Relaxed structures from a DFT study of Ta vacancy in TaSi2 (P6222)

They can include metastable forms and reference structures, such as a clean host or a free molecule. Learned potentials proposed many of the starting structures, and made any amorphous part.

A periodic cell (Si108Ta53), relaxed in r2SCAN:
161
Lattice="0 0 -13.1139 -7.1649 -12.41 0 -14.3298 0 0" pbc="T T T"
Si -20.369 -11.745 -12.02
Si -15.592 -11.743 -12.018
Si -10.814 -11.743 -12.022
Ta -17.921 -10.331 -12.021
Ta -13.145 -10.329 -12.022
Ta -8.367 -10.331 -12.022
Si -15.477 -8.907 -12.026
Si -10.698 -8.917 -12.025
Si -5.916 -8.915 -12.022
Si -17.974 -7.604 -12.022
Si -13.211 -7.598 -12.017
Si -8.428 -7.607 -12.023
Ta -15.533 -6.194 -12.022
Ta -10.756 -6.193 -12.023
Ta -5.979 -6.195 -12.023
Si -13.091 -4.785 -12.022
Si -8.307 -4.781 -12.023
Si -3.525 -4.79 -12.017
Si -15.588 -3.481 -12.026
Si -10.819 -3.473 -12.022
Si -6.038 -3.472 -12.025
Ta -13.144 -2.058 -12.021
Ta -8.368 -2.058 -12.022
Ta -3.59 -2.059 -12.022
Si -10.696 -0.643 -12.02
Si -5.921 -0.645 -12.022
Si -1.143 -0.646 -12.018
Ta -19.115 -12.399 -9.836
Ta -14.34 -12.393 -9.835
Ta -9.56 -12.406 -9.835
Si -16.723 -11.078 -9.831
Si -11.95 -11.088 -9.837
Si -7.176 -11.092 -9.835
Si -19.115 -9.573 -9.831
Si -14.347 -9.559 -9.831
Si -9.564 -9.572 -9.836
Ta -16.724 -8.263 -9.832
Ta -11.951 -8.262 -9.842
Ta -7.177 -8.263 -9.837
Si -14.353 -6.961 -9.826
Si -9.562 -6.951 -9.837
Si -4.785 -6.955 -9.842
Si -16.712 -5.428 -9.826
Si -11.95 -5.434 -9.842
Si -7.174 -5.437 -9.837
Ta -14.341 -4.125 -9.832
Ta -9.558 -4.125 -9.837
Ta -4.785 -4.126 -9.842
Si -11.95 -2.816 -9.831
Si -7.171 -2.816 -9.836
Si -2.388 -2.829 -9.831
Si -14.342 -1.31 -9.831
Si -9.559 -1.296 -9.835
Si -4.785 -1.3 -9.837
Si -17.866 -11.738 -7.651
Si -13.089 -11.737 -7.654
Ta -10.757 -10.335 -7.651
Si -13.202 -8.909 -7.655
Ta -13.13 -6.187 -7.68
Ta -3.605 -6.201 -7.679
Si -3.534 -3.479 -7.655
Ta -5.979 -2.054 -7.651
Si -13.199 -0.65 -7.651
Si -3.647 -0.651 -7.654
Si -8.308 -11.761 -7.645
Ta -15.542 -10.305 -7.637
Ta -5.984 -10.336 -7.648
Si -17.977 -8.908 -7.643
Si -8.428 -8.921 -7.65
Si -10.705 -7.604 -7.649
Si -5.923 -7.611 -7.646
Si -15.531 -7.465 -7.56
Ta -8.368 -6.194 -7.649
Si -15.534 -4.923 -7.56
Si -10.812 -4.777 -7.646
Si -6.03 -4.785 -7.649
Si -13.089 -3.48 -7.643
Si -8.307 -3.468 -7.65
Ta -15.523 -2.083 -7.637
Ta -10.751 -2.052 -7.648
Si -8.427 -0.627 -7.645
Si -20.369 -11.748 -5.465
Si -15.588 -11.718 -5.457
Si -10.821 -11.747 -5.465
Ta -17.928 -10.334 -5.469
Ta -13.155 -10.312 -5.465
Ta -8.372 -10.333 -5.465
Si -10.721 -8.908 -5.473
Si -5.903 -8.908 -5.465
Si -17.949 -7.59 -5.465
Si -13.288 -7.567 -5.481
Si -8.431 -7.606 -5.465
Ta -10.75 -6.189 -5.46
Ta -5.986 -6.199 -5.46
Si -13.116 -4.799 -5.465
Si -8.305 -4.782 -5.465
Si -3.447 -4.821 -5.481
Si -10.832 -3.48 -5.465
Si -6.014 -3.48 -5.473
Ta -13.137 -2.054 -5.469
Ta -8.363 -2.055 -5.465
Ta -3.58 -2.076 -5.465
Si -1.147 -0.67 -5.457
Si -10.696 -0.641 -5.465
Si -5.914 -0.641 -5.465
Si -15.466 -8.823 -5.448
Si -15.6 -3.565 -5.449
Si -14.432 -6.831 -3.37
Si -16.633 -5.558 -3.37
Ta -19.115 -12.399 -3.281
Ta -14.335 -12.401 -3.279
Ta -9.565 -12.398 -3.279
Si -16.726 -11.079 -3.281
Si -11.955 -11.082 -3.276
Si -7.177 -11.088 -3.28
Si -19.12 -9.574 -3.284
Si -14.347 -9.57 -3.274
Si -9.576 -9.564 -3.285
Ta -16.74 -8.271 -3.25
Ta -7.18 -8.264 -3.282
Ta -11.968 -8.242 -3.293
Si -4.775 -6.954 -3.287
Si -9.565 -6.945 -3.279
Si -11.96 -5.435 -3.287
Si -7.171 -5.443 -3.279
Ta -14.325 -4.117 -3.251
Ta -9.555 -4.124 -3.282
Ta -4.767 -4.147 -3.293
Si -11.945 -2.814 -3.284
Si -7.159 -2.824 -3.285
Si -2.389 -2.818 -3.274
Si -14.34 -1.309 -3.281
Si -9.559 -1.3 -3.28
Si -4.781 -1.306 -3.276
Si -17.863 -11.744 -1.093
Si -13.086 -11.744 -1.093
Si -8.309 -11.746 -1.094
Ta -15.533 -10.33 -1.087
Ta -10.761 -10.326 -1.095
Ta -5.982 -10.334 -1.093
Si -17.982 -8.916 -1.087
Si -13.211 -8.903 -1.099
Si -8.431 -8.918 -1.095
Si -15.459 -7.599 -1.103
Si -10.707 -7.605 -1.099
Si -5.92 -7.607 -1.099
Ta -13.145 -6.197 -1.098
Ta -8.368 -6.194 -1.094
Ta -3.59 -6.191 -1.098
Si -15.606 -4.789 -1.104
Si -10.816 -4.781 -1.099
Si -6.028 -4.783 -1.099
Si -13.083 -3.472 -1.087
Si -8.304 -3.47 -1.095
Si -3.524 -3.485 -1.099
Ta -10.754 -2.055 -1.093
Ta -5.974 -2.062 -1.095
Ta -1.203 -2.058 -1.088
Si -13.203 -0.645 -1.093
Si -8.427 -0.642 -1.094
Si -3.65 -0.645 -1.093

A periodic cell (Si108Ta53), relaxed in r2SCAN:
161
Lattice="0 0 -13.1139 -7.1649 -12.41 0 -14.3298 0 0" pbc="T T T"
Si -20.365 -11.758 -12.021
Si -15.587 -11.75 -12.017
Si -10.812 -11.754 -12.018
Ta -17.918 -10.342 -12.019
Ta -13.138 -10.335 -12.02
Ta -8.366 -10.344 -12.018
Si -15.458 -8.92 -12.021
Si -10.704 -8.924 -12.012
Si -5.918 -8.93 -12.019
Si -17.984 -7.617 -12.028
Si -13.2 -7.612 -12.015
Si -8.43 -7.619 -12.018
Ta -15.526 -6.2 -12.015
Ta -10.754 -6.202 -12.017
Ta -5.982 -6.203 -12.024
Si -13.082 -4.798 -12.023
Si -8.305 -4.788 -12.021
Si -3.527 -4.793 -12.023
Si -15.587 -3.49 -12.028
Si -10.814 -3.482 -12.022
Si -6.038 -3.479 -12.026
Ta -13.141 -2.072 -12.027
Ta -8.365 -2.064 -12.024
Ta -3.589 -2.068 -12.024
Si -5.922 -0.651 -12.022
Si -1.139 -0.659 -12.02
Si -10.691 -0.65 -12.023
Ta -16.734 -8.268 -9.867
Si -16.744 -5.456 -9.861
Ta -14.338 -12.394 -9.83
Si -16.717 -11.083 -9.833
Si -11.947 -11.087 -9.831
Si -7.169 -11.102 -9.836
Si -19.11 -9.579 -9.825
Si -14.347 -9.56 -9.828
Si -9.563 -9.585 -9.832
Ta -11.954 -8.271 -9.814
Ta -7.178 -8.276 -9.835
Si -14.36 -6.964 -9.797
Si -9.563 -6.959 -9.83
Si -4.794 -6.971 -9.848
Si -11.953 -5.45 -9.828
Si -7.174 -5.445 -9.84
Ta -14.337 -4.138 -9.834
Ta -9.556 -4.133 -9.836
Ta -4.788 -4.129 -9.847
Si -11.94 -2.819 -9.842
Si -7.171 -2.82 -9.837
Si -2.391 -2.837 -9.837
Si -14.335 -1.318 -9.836
Si -9.549 -1.299 -9.833
Si -4.781 -1.303 -9.838
Ta -11.947 0.001 -9.835
Ta -2.393 -0.006 -9.832
Si -17.854 -11.745 -7.654
Si -13.082 -11.75 -7.656
Ta -15.53 -10.313 -7.675
Ta -3.621 -6.213 -7.7
Si -15.613 -4.886 -7.656
Si -6.034 -4.797 -7.657
Si -13.071 -3.456 -7.667
Si -8.295 -3.472 -7.65
Si -3.546 -3.488 -7.659
Ta -10.742 -2.059 -7.655
Ta -5.972 -2.067 -7.654
Si -13.194 -0.656 -7.652
Si -8.304 -11.767 -7.648
Ta -10.756 -10.339 -7.645
Ta -5.978 -10.346 -7.647
Si -17.919 -8.93 -7.632
Si -13.28 -8.887 -7.602
Si -8.42 -8.934 -7.646
Si -15.582 -7.576 -7.563
Si -10.686 -7.621 -7.643
Si -5.913 -7.626 -7.646
Ta -13.146 -6.168 -7.619
Ta -8.355 -6.206 -7.649
Si -10.8 -4.777 -7.648
Ta -15.524 -2.097 -7.646
Si -3.642 -0.66 -7.645
Si -8.422 -0.615 -7.625
Si -10.817 -11.759 -5.457
Si -20.355 -11.747 -5.463
Ta -17.959 -10.353 -5.466
Ta -13.103 -10.352 -5.47
Ta -8.357 -10.347 -5.463
Si -10.682 -8.927 -5.463
Si -5.877 -8.905 -5.461
Si -17.838 -7.66 -5.48
Si -13.098 -7.68 -5.48
Si -8.406 -7.619 -5.466
Ta -10.715 -6.196 -5.465
Ta -5.974 -6.21 -5.465
Si -14.935 -5.993 -5.483
Si -3.518 -4.862 -5.486
Si -8.283 -4.789 -5.462
Si -12.88 -4.695 -5.461
Si -15.596 -3.479 -5.455
Si -6.011 -3.49 -5.472
Si -10.73 -3.438 -5.463
Ta -13.113 -2.061 -5.466
Ta -8.341 -2.05 -5.463
Ta -3.572 -2.106 -5.463
Si -1.128 -0.67 -5.463
Si -10.661 -0.632 -5.47
Si -5.924 -0.65 -5.471
Si -15.562 -11.601 -5.447
Si -14.41 -9.546 -3.389
Si -11.955 -11.087 -3.266
Si -7.17 -11.105 -3.276
Si -16.7 -11.032 -3.299
Si -19.119 -9.579 -3.276
Si -9.558 -9.586 -3.275
Ta -11.935 -8.26 -3.268
Ta -7.18 -8.282 -3.276
Si -14.411 -6.969 -3.3
Si -9.55 -6.969 -3.268
Si -4.767 -6.983 -3.296
Si -16.686 -5.579 -3.32
Si -11.906 -5.463 -3.26
Si -7.158 -5.457 -3.277
Ta -14.313 -4.188 -3.309
Ta -4.765 -4.156 -3.289
Ta -9.536 -4.129 -3.271
Si -2.378 -2.862 -3.27
Si -11.926 -2.826 -3.281
Si -7.153 -2.831 -3.279
Si -14.329 -1.324 -3.283
Si -9.544 -1.292 -3.278
Si -4.779 -1.317 -3.281
Ta -11.94 -0.001 -3.285
Ta -7.164 -0.004 -3.28
Ta -2.388 -0.014 -3.281
Ta -16.75 -8.274 -3.197
Si -8.306 -11.761 -1.093
Si -17.847 -11.749 -1.103
Si -13.086 -11.749 -1.094
Ta -15.527 -10.338 -1.082
Ta -10.756 -10.337 -1.089
Ta -5.984 -10.345 -1.092
Si -17.982 -8.93 -1.081
Si -13.224 -8.937 -1.13
Si -8.424 -8.931 -1.085
Si -15.473 -7.621 -1.062
Si -10.695 -7.614 -1.083
Si -5.921 -7.617 -1.097
Ta -13.132 -6.21 -1.096
Ta -8.355 -6.206 -1.089
Ta -3.596 -6.206 -1.086
Si -15.595 -4.801 -1.107
Si -10.8 -4.787 -1.089
Si -6.025 -4.793 -1.097
Si -13.085 -3.492 -1.103
Si -8.296 -3.48 -1.089
Si -3.524 -3.494 -1.097
Ta -10.75 -2.065 -1.093
Ta -5.968 -2.069 -1.093
Ta -1.199 -2.074 -1.094
Si -13.196 -0.657 -1.096
Si -3.644 -0.655 -1.095
Si -8.422 -0.647 -1.095

A periodic cell (Si108Ta53), relaxed in r2SCAN:
161
Lattice="0 0 -13.1139 -7.1649 -12.41 0 -14.3298 0 0" pbc="T T T"
Si -20.36 -11.756 -12.023
Si -15.579 -11.752 -12.019
Si -10.803 -11.751 -12.025
Ta -17.907 -10.338 -12.021
Ta -13.139 -10.337 -12.021
Ta -8.359 -10.342 -12.024
Si -15.459 -8.912 -12.024
Si -10.688 -8.924 -12.034
Si -5.91 -8.928 -12.021
Si -17.96 -7.617 -12.02
Si -13.215 -7.607 -12.021
Si -8.422 -7.617 -12.018
Ta -15.529 -6.207 -12.015
Ta -10.749 -6.2 -12.018
Ta -5.968 -6.207 -12.017
Si -13.055 -4.796 -12.014
Si -8.305 -4.794 -12.018
Si -3.518 -4.796 -12.011
Si -15.584 -3.483 -12.027
Si -10.809 -3.497 -12.019
Si -6.031 -3.482 -12.02
Ta -13.13 -2.065 -12.027
Ta -8.358 -2.073 -12.02
Ta -3.581 -2.066 -12.023
Si -10.682 -0.652 -12.022
Si -5.909 -0.652 -12.022
Si -1.133 -0.653 -12.025
Ta -11.923 -8.275 -9.879
Ta -14.337 -4.125 -9.87
Si -11.931 -2.823 -9.85
Ta -14.326 -12.409 -9.834
Si -16.714 -11.106 -9.843
Si -11.935 -11.097 -9.838
Si -7.164 -11.104 -9.841
Si -19.106 -9.586 -9.838
Si -14.322 -9.574 -9.816
Si -9.55 -9.58 -9.836
Ta -16.697 -8.271 -9.828
Ta -7.157 -8.271 -9.835
Si -9.566 -6.968 -9.827
Si -4.762 -6.962 -9.831
Si -14.231 -6.829 -9.797
Si -7.162 -5.452 -9.833
Si -16.707 -5.428 -9.821
Ta -9.56 -4.15 -9.826
Ta -4.78 -4.131 -9.839
Si -7.168 -2.833 -9.83
Si -2.378 -2.835 -9.829
Si -14.332 -1.323 -9.835
Si -9.549 -1.312 -9.842
Si -4.775 -1.314 -9.835
Ta -11.938 -0.003 -9.844
Ta -2.385 -0.01 -9.839
Si -12.028 -5.557 -9.734
Si -17.846 -11.762 -7.66
Si -8.298 -11.776 -7.652
Si -13.072 -11.741 -7.655
Ta -10.72 -10.361 -7.654
Ta -15.541 -10.349 -7.664
Ta -5.984 -10.349 -7.656
Si -17.971 -8.958 -7.667
Si -13.136 -8.954 -7.679
Si -8.445 -8.92 -7.652
Si -5.916 -7.628 -7.651
Si -15.486 -7.549 -7.705
Ta -8.355 -6.208 -7.654
Si -13.051 -3.525 -7.695
Si -3.496 -3.499 -7.669
Ta -10.736 -2.074 -7.656
Si -13.182 -0.679 -7.662
Si -10.786 -7.569 -7.641
Ta -17.89 -6.227 -7.631
Si -15.407 -4.954 -7.604
Si -10.856 -4.797 -7.644
Si -6.023 -4.796 -7.648
Si -8.308 -3.487 -7.645
Ta -15.506 -2.101 -7.636
Ta -5.959 -2.079 -7.647
Si -8.412 -0.652 -7.648
Si -3.628 -0.663 -7.649
Ta -13.685 -7.081 -5.946
Si -20.369 -11.766 -5.471
Si -15.572 -11.755 -5.465
Si -10.808 -11.739 -5.462
Ta -8.377 -10.352 -5.471
Ta -17.907 -10.345 -5.467
Ta -13.137 -10.334 -5.466
Si -5.97 -8.967 -5.467
Si -10.824 -8.856 -5.519
Si -18.115 -7.725 -5.472
Si -8.44 -7.629 -5.473
Si -16.057 -6.367 -5.47
Ta -5.975 -6.218 -5.465
Si -8.306 -4.793 -5.465
Si -12.949 -4.711 -5.48
Si -3.58 -4.731 -5.495
Si -10.771 -3.463 -5.456
Si -6.03 -3.485 -5.46
Ta -13.123 -2.079 -5.479
Ta -8.342 -2.062 -5.461
Ta -3.566 -2.082 -5.465
Si -10.682 -0.656 -5.465
Si -1.14 -0.678 -5.462
Si -5.902 -0.641 -5.472
Si -15.424 -9.022 -5.384
Ta -10.702 -6.167 -5.438
Si -15.57 -3.499 -5.437
Si -14.359 -6.906 -3.38
Ta -9.554 -12.404 -3.282
Si -16.715 -11.104 -3.274
Si -11.95 -11.09 -3.284
Si -7.173 -11.098 -3.28
Si -19.121 -9.591 -3.28
Si -14.327 -9.561 -3.269
Si -9.595 -9.562 -3.307
Ta -16.753 -8.261 -3.278
Ta -7.175 -8.277 -3.279
Ta -11.982 -8.236 -3.309
Si -9.556 -6.959 -3.273
Si -4.798 -6.956 -3.26
Si -11.951 -5.472 -3.281
Si -7.165 -5.449 -3.277
Ta -14.306 -4.122 -3.251
Ta -9.536 -4.127 -3.268
Ta -4.762 -4.148 -3.272
Si -11.926 -2.814 -3.275
Si -7.155 -2.829 -3.275
Si -2.384 -2.816 -3.271
Si -14.325 -1.322 -3.284
Si -9.546 -1.309 -3.276
Si -4.771 -1.307 -3.279
Ta -11.942 -0.003 -3.286
Ta -7.159 -0.006 -3.277
Si -16.65 -5.463 -3.244
Si -17.854 -11.754 -1.094
Si -13.078 -11.752 -1.096
Si -8.304 -11.755 -1.096
Ta -15.523 -10.345 -1.087
Ta -10.756 -10.336 -1.098
Ta -5.975 -10.339 -1.091
Si -17.972 -8.928 -1.095
Si -13.201 -8.906 -1.099
Si -8.434 -8.928 -1.1
Si -15.455 -7.613 -1.113
Si -10.711 -7.612 -1.104
Si -5.92 -7.621 -1.089
Ta -13.145 -6.202 -1.104
Ta -8.362 -6.205 -1.092
Ta -3.582 -6.205 -1.088
Si -15.56 -4.788 -1.068
Si -10.811 -4.797 -1.105
Si -6.029 -4.794 -1.09
Si -13.07 -3.483 -1.089
Si -8.294 -3.481 -1.085
Si -3.516 -3.491 -1.087
Ta -15.518 -2.066 -1.09
Ta -10.742 -2.064 -1.085
Ta -5.961 -2.073 -1.093
Si -8.415 -0.653 -1.09
Si -3.64 -0.65 -1.094
Si -13.193 -0.65 -1.097

A periodic cell (Si108Ta53), relaxed in r2SCAN:
161
Lattice="0 0 -13.1139 -7.1649 -12.41 0 -14.3298 0 0" pbc="T T T"
Si -20.343 -11.757 -12.016
Si -15.576 -11.773 -11.994
Si -10.798 -11.76 -12.007
Ta -13.124 -10.354 -12.001
Ta -17.899 -10.345 -12.012
Ta -8.339 -10.346 -12.012
Si -15.455 -8.916 -12.03
Si -10.679 -8.938 -12.013
Si -5.881 -8.936 -12.018
Si -17.958 -7.64 -12.023
Si -13.202 -7.632 -12.018
Si -8.407 -7.626 -12.012
Ta -15.518 -6.222 -12.02
Ta -10.74 -6.216 -12.016
Ta -5.953 -6.213 -12.003
Si -13.072 -4.814 -12.02
Si -8.287 -4.806 -12.009
Si -3.509 -4.806 -12.006
Si -15.575 -3.496 -12.027
Si -10.8 -3.498 -12.016
Si -6.022 -3.488 -12.005
Ta -13.129 -2.078 -12.014
Ta -8.355 -2.084 -12.002
Ta -3.577 -2.071 -11.999
Si -10.68 -0.664 -12.011
Si -5.905 -0.665 -12.004
Si -1.124 -0.657 -12.009
Si -14.32 -6.977 -9.852
Si -16.703 -11.088 -9.812
Si -11.933 -11.111 -9.819
Si -7.159 -11.115 -9.831
Si -19.094 -9.595 -9.826
Si -14.338 -9.591 -9.828
Si -9.542 -9.592 -9.827
Ta -16.71 -8.286 -9.82
Ta -11.933 -8.288 -9.826
Ta -7.151 -8.281 -9.827
Si -9.539 -6.968 -9.831
Si -4.747 -6.974 -9.824
Si -16.699 -5.459 -9.813
Si -7.151 -5.459 -9.822
Si -11.919 -5.448 -9.849
Ta -14.312 -4.137 -9.842
Ta -9.538 -4.141 -9.826
Ta -4.762 -4.144 -9.822
Si -11.928 -2.828 -9.828
Si -7.15 -2.831 -9.818
Si -2.363 -2.844 -9.827
Si -14.32 -1.323 -9.826
Si -9.542 -1.312 -9.822
Si -4.768 -1.32 -9.819
Ta -11.931 -0.007 -9.823
Ta -7.154 -0.002 -9.813
Ta -2.378 -0.015 -9.823
Ta -20.302 -10.361 -7.654
Si -15.438 -7.589 -7.664
Si -10.663 -7.624 -7.651
Ta -13.098 -6.197 -7.714
Si -3.502 -3.49 -7.653
Si -17.84 -11.77 -7.643
Si -13.066 -11.762 -7.63
Si -8.29 -11.773 -7.638
Ta -15.507 -10.313 -7.595
Ta -10.741 -10.348 -7.64
Si -17.978 -8.954 -7.649
Si -13.186 -8.945 -7.628
Si -8.409 -8.944 -7.645
Si -5.896 -7.638 -7.634
Ta -17.886 -6.241 -7.595
Ta -8.339 -6.217 -7.639
Si -15.468 -4.858 -7.618
Si -10.795 -4.795 -7.641
Si -6.021 -4.804 -7.635
Si -13.05 -3.499 -7.647
Si -8.289 -3.486 -7.64
Ta -15.507 -2.09 -7.634
Ta -10.732 -2.074 -7.641
Ta -5.952 -2.084 -7.635
Si -13.184 -0.673 -7.639
Si -8.407 -0.657 -7.627
Si -3.63 -0.658 -7.639
Si -16.119 -6.222 -5.605
Si -20.356 -11.774 -5.454
Ta -17.925 -10.377 -5.481
Ta -8.356 -10.358 -5.455
Si -5.95 -8.973 -5.463
Si -10.683 -8.934 -5.46
Si -13.028 -7.617 -5.545
Si -8.407 -7.631 -5.453
Ta -10.701 -6.202 -5.462
Si -8.295 -4.808 -5.451
Si -3.668 -4.718 -5.476
Si -10.816 -3.504 -5.452
Ta -13.14 -2.099 -5.455
Ta -3.579 -2.063 -5.452
Si -5.916 -0.657 -5.454
Si -15.594 -11.766 -5.441
Si -10.819 -11.747 -5.446
Ta -13.164 -10.362 -5.448
Si -18.051 -7.765 -5.363
Ta -5.979 -6.226 -5.447
Si -13.131 -4.887 -5.446
Si -15.598 -3.478 -5.433
Si -6.05 -3.483 -5.44
Ta -8.365 -2.087 -5.449
Si -10.692 -0.682 -5.446
Si -1.138 -0.672 -5.448
Si -15.655 -8.932 -5.302
Ta -14.704 -6.967 -3.736
Ta -14.331 -12.396 -3.268
Ta -9.553 -12.397 -3.265
Si -16.715 -11.055 -3.264
Si -11.951 -11.084 -3.26
Si -7.143 -11.093 -3.271
Si -9.555 -9.583 -3.274
Si -19.039 -9.543 -3.28
Ta -11.939 -8.294 -3.272
Ta -7.145 -8.283 -3.262
Si -9.558 -6.97 -3.264
Si -12.04 -5.535 -3.303
Si -7.147 -5.469 -3.257
Si -16.706 -5.369 -3.273
Ta -9.544 -4.147 -3.266
Ta -4.771 -4.136 -3.25
Si -11.927 -2.852 -3.277
Si -7.171 -2.833 -3.257
Si -2.396 -2.813 -3.258
Si -14.327 -1.312 -3.266
Si -9.547 -1.297 -3.265
Si -4.778 -1.301 -3.264
Ta -11.936 -0.013 -3.265
Si -14.372 -9.543 -3.202
Si -4.733 -7.013 -3.237
Ta -14.33 -4.074 -3.236
Si -17.785 -8.905 -1.163
Si -15.535 -7.648 -1.242
Si -17.839 -11.759 -1.085
Si -13.07 -11.764 -1.073
Si -8.279 -11.753 -1.084
Ta -20.261 -10.344 -1.096
Ta -10.738 -10.345 -1.08
Si -13.208 -8.919 -1.078
Si -8.409 -8.934 -1.079
Si -10.697 -7.626 -1.086
Si -5.901 -7.625 -1.073
Ta -17.902 -6.192 -1.065
Ta -13.168 -6.224 -1.079
Ta -8.359 -6.213 -1.083
Si -15.551 -4.824 -1.076
Si -10.833 -4.818 -1.104
Si -6.018 -4.808 -1.074
Si -13.071 -3.494 -1.077
Si -8.299 -3.492 -1.077
Si -3.519 -3.475 -1.07
Ta -10.738 -2.086 -1.085
Ta -5.959 -2.081 -1.081
Ta -1.187 -2.058 -1.074
Si -13.181 -0.665 -1.083
Si -8.411 -0.671 -1.08
Si -3.635 -0.657 -1.078
Ta -15.512 -10.389 -1.031

A periodic cell (Si108Ta53), relaxed in r2SCAN:
161
Lattice="0 0 -13.1139 -7.1649 -12.41 0 -14.3298 0 0" pbc="T T T"
Si -20.366 -11.757 -12.028
Si -15.595 -11.769 -12.01
Si -10.815 -11.756 -12.016
Ta -17.927 -10.352 -12.018
Ta -13.143 -10.35 -12.006
Ta -8.364 -10.345 -12.018
Si -15.471 -8.934 -12.012
Si -10.707 -8.934 -12.014
Si -5.907 -8.939 -12.025
Si -17.988 -7.643 -12.035
Si -13.222 -7.62 -12.017
Si -8.432 -7.625 -12.017
Ta -15.538 -6.215 -12.011
Ta -10.771 -6.216 -12.019
Ta -5.977 -6.212 -12.02
Si -13.1 -4.82 -12.033
Si -8.31 -4.805 -12.021
Si -3.528 -4.804 -12.025
Si -15.59 -3.497 -12.036
Si -10.822 -3.504 -12.027
Si -6.045 -3.489 -12.022
Ta -13.146 -2.083 -12.026
Ta -8.372 -2.083 -12.02
Ta -3.595 -2.07 -12.016
Si -10.697 -0.669 -12.023
Si -5.922 -0.665 -12.018
Si -1.142 -0.657 -12.02
Si -16.75 -5.471 -9.859
Si -16.724 -11.093 -9.834
Si -11.95 -11.1 -9.826
Si -7.173 -11.106 -9.84
Si -19.109 -9.594 -9.828
Si -14.351 -9.582 -9.819
Si -9.564 -9.589 -9.831
Ta -16.737 -8.291 -9.844
Ta -11.961 -8.285 -9.816
Ta -7.176 -8.28 -9.832
Si -14.358 -6.983 -9.807
Si -9.571 -6.967 -9.83
Si -4.785 -6.977 -9.844
Si -11.972 -5.463 -9.823
Si -7.174 -5.458 -9.835
Ta -9.564 -4.15 -9.835
Ta -14.344 -4.146 -9.83
Ta -4.788 -4.139 -9.841
Si -11.946 -2.835 -9.844
Si -7.173 -2.835 -9.836
Si -2.389 -2.842 -9.842
Si -14.336 -1.315 -9.843
Si -9.558 -1.312 -9.839
Si -4.786 -1.312 -9.835
Ta -11.948 -0.005 -9.84
Ta -7.172 -0.004 -9.834
Ta -2.394 -0.012 -9.834
Si -17.859 -11.761 -7.664
Si -13.085 -11.758 -7.653
Si -8.308 -11.75 -7.651
Ta -5.988 -10.345 -7.656
Ta -3.608 -6.221 -7.679
Si -15.648 -4.835 -7.667
Si -8.298 -3.489 -7.655
Si -3.549 -3.469 -7.659
Si -13.079 -3.443 -7.667
Ta -10.745 -2.067 -7.661
Ta -5.976 -2.075 -7.654
Ta -1.205 -2.067 -7.657
Si -3.653 -0.652 -7.652
Si -13.203 -0.649 -7.657
Ta -15.537 -10.331 -7.63
Ta -10.768 -10.335 -7.643
Si -17.992 -8.913 -7.634
Si -13.229 -8.902 -7.603
Si -8.431 -8.93 -7.646
Si -15.581 -7.56 -7.617
Si -10.704 -7.615 -7.635
Si -5.905 -7.626 -7.634
Ta -13.178 -6.163 -7.606
Ta -8.359 -6.214 -7.645
Si -10.809 -4.785 -7.646
Si -6.031 -4.809 -7.648
Si -8.422 -0.658 -7.648
Si -15.598 -11.769 -5.457
Si -10.818 -11.757 -5.459
Si -20.354 -11.741 -5.459
Ta -17.929 -10.383 -5.502
Ta -13.145 -10.377 -5.468
Ta -8.36 -10.337 -5.46
Si -10.711 -8.92 -5.457
Si -5.886 -8.933 -5.462
Si -8.402 -7.62 -5.459
Ta -10.709 -6.192 -5.46
Si -14.952 -5.701 -5.516
Si -8.273 -4.81 -5.454
Si -3.552 -4.801 -5.507
Si -12.837 -4.662 -5.453
Si -6.014 -3.491 -5.468
Si -10.714 -3.44 -5.465
Ta -8.351 -2.084 -5.465
Ta -3.586 -2.069 -5.462
Ta -13.11 -2.042 -5.464
Si -10.683 -0.659 -5.464
Si -5.922 -0.662 -5.468
Si -1.127 -0.63 -5.466
Si -15.61 -9.037 -5.398
Si -13.221 -7.612 -5.421
Ta -5.938 -6.219 -5.446
Si -15.599 -3.351 -5.439
Si -17.704 -7.615 -5.344
Ta -15.222 -7.242 -3.667
Ta -14.336 -12.405 -3.281
Ta -9.555 -12.404 -3.275
Si -16.746 -11.084 -3.277
Si -11.943 -11.096 -3.273
Si -7.149 -11.089 -3.281
Si -9.568 -9.58 -3.28
Si -19.03 -9.55 -3.296
Ta -11.976 -8.284 -3.264
Ta -7.148 -8.288 -3.273
Si -9.562 -6.978 -3.269
Si -4.706 -7.041 -3.264
Si -12.011 -5.539 -3.285
Si -7.141 -5.478 -3.267
Si -16.765 -5.322 -3.28
Ta -9.55 -4.159 -3.27
Ta -14.32 -4.13 -3.321
Ta -4.769 -4.135 -3.285
Si -11.93 -2.841 -3.279
Si -7.17 -2.843 -3.276
Si -2.393 -2.807 -3.256
Si -14.338 -1.32 -3.28
Si -9.549 -1.3 -3.274
Si -4.787 -1.31 -3.276
Ta -11.948 -0.027 -3.279
Si -14.293 -9.67 -3.213
Si -17.832 -8.929 -1.167
Si -17.862 -11.765 -1.093
Si -13.079 -11.764 -1.081
Si -8.292 -11.753 -1.095
Ta -15.541 -10.374 -1.056
Ta -20.282 -10.344 -1.104
Ta -10.752 -10.344 -1.089
Si -13.231 -8.931 -1.089
Si -8.421 -8.934 -1.086
Si -15.555 -7.655 -1.083
Si -10.704 -7.627 -1.089
Si -5.912 -7.625 -1.086
Ta -17.901 -6.202 -1.082
Ta -13.2 -6.239 -1.121
Ta -8.365 -6.217 -1.09
Si -15.555 -4.829 -1.107
Si -10.844 -4.82 -1.11
Si -6.017 -4.808 -1.096
Si -13.091 -3.501 -1.106
Si -8.306 -3.497 -1.09
Si -3.531 -3.476 -1.086
Ta -10.754 -2.086 -1.093
Ta -5.972 -2.08 -1.092
Ta -1.202 -2.06 -1.085
Si -13.198 -0.666 -1.094
Si -8.422 -0.668 -1.093
Si -3.643 -0.656 -1.09
